Relaxed structures: Fm-3m GdSb(100) on P63mc BeO(10-10)

3 cells of GdSb(100) on 5 of BeO(10-10), with [011] along [0001]; the film is strained by +1.8% and −0.9% in the plane and +0.1% along its normal. The learned potential PET-MAD placed the film on the substrate, for up to three pairs of terminations. DFT then relaxed up to 6 Å on each side of the interface, with the rest of the substrate held and the rest of the film rigid, and the same atoms of each slab alone.

The interface (70 Be, 12 Gd, 70 O and 12 Sb atoms), relaxed in r2SCAN+rVV10:
164
Lattice="0 4.3662 0 -13.4435 0 0 0 0 40.32" pbc="T T F"
O -10.756 2.743 6.949
O -8.067 2.743 6.949
O -5.379 2.743 6.949
O -2.69 2.743 6.949
O -0.001 2.743 6.949
Be -10.756 4.226 7.172
Be -8.068 4.226 7.172
Be -5.379 4.226 7.172
Be -2.69 4.226 7.172
Be -0.002 4.226 7.172
O -12.101 0.538 7.649
O -9.412 0.538 7.649
O -6.724 0.538 7.649
O -4.035 0.538 7.649
O -1.346 0.538 7.649
Be -12.1 2.197 7.583
Be -9.411 2.197 7.583
Be -6.722 2.197 7.583
Be -4.034 2.197 7.583
Be -1.345 2.197 7.583
O -12.1 2.722 9.241
O -9.412 2.722 9.241
O -6.723 2.722 9.241
O -4.034 2.722 9.241
O -1.345 2.722 9.241
Be -12.099 4.351 9.272
Be -9.41 4.351 9.272
Be -6.722 4.351 9.272
Be -4.033 4.351 9.272
Be -1.344 4.351 9.272
O -10.755 0.537 10
O -8.066 0.537 10
O -5.377 0.537 10
O -2.689 0.537 10
O 0 0.537 10
Be -10.755 2.193 9.993
Be -8.066 2.193 9.993
Be -5.378 2.193 9.993
Be -2.689 2.193 9.993
Be 0 2.193 9.993
Be -10.755 0 11.554
Be -8.066 0 11.554
Be -5.377 0 11.554
Be -2.689 0 11.554
Be 0 0 11.554
O -10.755 2.716 11.554
O -8.066 2.716 11.554
O -5.377 2.716 11.554
O -2.689 2.716 11.554
O 0 2.716 11.554
O -12.099 0.533 12.331
O -9.41 0.533 12.331
O -6.722 0.533 12.331
O -4.033 0.533 12.331
O -1.344 0.533 12.331
Be -12.099 2.183 12.331
Be -9.41 2.183 12.331
Be -6.722 2.183 12.331
Be -4.033 2.183 12.331
Be -1.344 2.183 12.331
Be -12.099 0 13.883
Be -9.41 0 13.883
Be -6.722 0 13.883
Be -4.033 0 13.883
Be -1.344 0 13.883
O -12.099 2.716 13.883
O -9.41 2.716 13.883
O -6.722 2.716 13.883
O -4.033 2.716 13.883
O -1.344 2.716 13.883
O -10.755 0.533 14.659
O -8.066 0.533 14.659
O -5.377 0.533 14.659
O -2.689 0.533 14.659
O 0 0.533 14.659
Be -10.755 2.183 14.659
Be -8.066 2.183 14.659
Be -5.377 2.183 14.659
Be -2.689 2.183 14.659
Be 0 2.183 14.659
Be -10.755 0 16.211
Be -8.066 0 16.211
Be -5.377 0 16.211
Be -2.689 0 16.211
Be 0 0 16.211
O -10.755 2.716 16.211
O -8.066 2.716 16.211
O -5.377 2.716 16.211
O -2.689 2.716 16.211
O 0 2.716 16.211
O -12.099 0.533 16.987
O -9.41 0.533 16.987
O -6.722 0.533 16.987
O -4.033 0.533 16.987
O -1.344 0.533 16.987
Be -12.099 2.183 16.987
Be -9.41 2.183 16.987
Be -6.722 2.183 16.987
Be -4.033 2.183 16.987
Be -1.344 2.183 16.987
Be -12.098 0.005 18.547
Be -9.405 0.003 18.549
Be -6.728 0.005 18.544
Be -4.027 0.003 18.542
Be -1.35 0.003 18.545
O -12.1 2.716 18.548
O -9.408 2.716 18.537
O -6.716 2.718 18.542
O -4.038 2.717 18.539
O -1.346 2.717 18.535
O -10.742 0.534 19.307
O -8.065 0.537 19.331
O -5.375 0.536 19.288
O -2.69 0.537 19.328
O -0.012 0.534 19.298
Be -10.756 2.175 19.298
Be -8.059 2.178 19.286
Be -5.376 2.177 19.31
Be -2.693 2.177 19.281
Be -0.002 2.174 19.302
Be -5.378 0.014 20.845
O -8.065 2.723 20.85
O -2.691 2.727 20.836
Be -13.427 0.011 20.887
Be -10.78 0.01 20.909
O -10.738 2.723 20.88
O -5.372 2.728 20.907
O -0.021 2.724 20.887
Be -8.039 0.011 20.957
Be -2.706 0.013 20.952
O -12.111 0.556 21.538
Be -9.393 2.108 21.456
Be -1.373 2.119 21.482
O -6.667 0.554 21.614
O -4.08 0.557 21.621
Be -12.1 2.107 21.585
Be -6.741 2.125 21.58
Be -4.003 2.13 21.565
O -9.419 0.564 21.691
O -1.329 0.564 21.673
Gd -5.294 0.362 23.81
Gd -0.771 0.371 24.029
Gd -9.766 0.375 24.09
Sb -11.989 2.579 24.141
Sb -7.534 2.577 24.088
Sb -3.025 2.576 24.061
Sb -5.272 0.366 27.114
Sb -9.746 0.366 27.209
Sb -0.807 0.366 27.184
Gd -12.002 2.547 27.197
Gd -7.489 2.547 27.171
Gd -3.054 2.546 27.157
Sb -11.998 2.552 30.249
Sb -7.516 2.552 30.249
Sb -3.035 2.552 30.249
Gd -9.754 0.369 30.325
Gd -5.273 0.369 30.325
Gd -0.792 0.369 30.325
Gd -12.003 2.553 33.232
Gd -7.522 2.553 33.232
Gd -3.041 2.553 33.232
Sb -9.761 0.369 33.471
Sb -5.28 0.369 33.471
Sb -0.799 0.369 33.471

The strained slab of Fm-3m GdSb(100) alone (12 Gd and 12 Sb atoms), relaxed in r2SCAN+rVV10:
24
Lattice="0 4.3662 0 -13.4435 0 0 0 0 23.04" pbc="T T F"
Sb -12.001 2.546 6.755
Sb -7.519 2.546 6.755
Sb -3.038 2.546 6.755
Gd -9.76 0.363 6.974
Gd -5.278 0.363 6.974
Gd -0.797 0.363 6.974
Gd -11.998 2.544 9.914
Gd -7.517 2.544 9.914
Gd -3.036 2.544 9.914
Sb -9.758 0.361 9.996
Sb -5.277 0.361 9.996
Sb -0.795 0.361 9.996
Sb -11.996 2.541 13.025
Sb -7.515 2.541 13.025
Sb -3.034 2.541 13.025
Gd -9.753 0.358 13.1
Gd -5.272 0.358 13.1
Gd -0.791 0.358 13.1
Gd -12.002 2.543 16.008
Gd -7.521 2.543 16.008
Gd -3.04 2.543 16.008
Sb -9.76 0.359 16.247
Sb -5.279 0.359 16.247
Sb -0.798 0.359 16.247
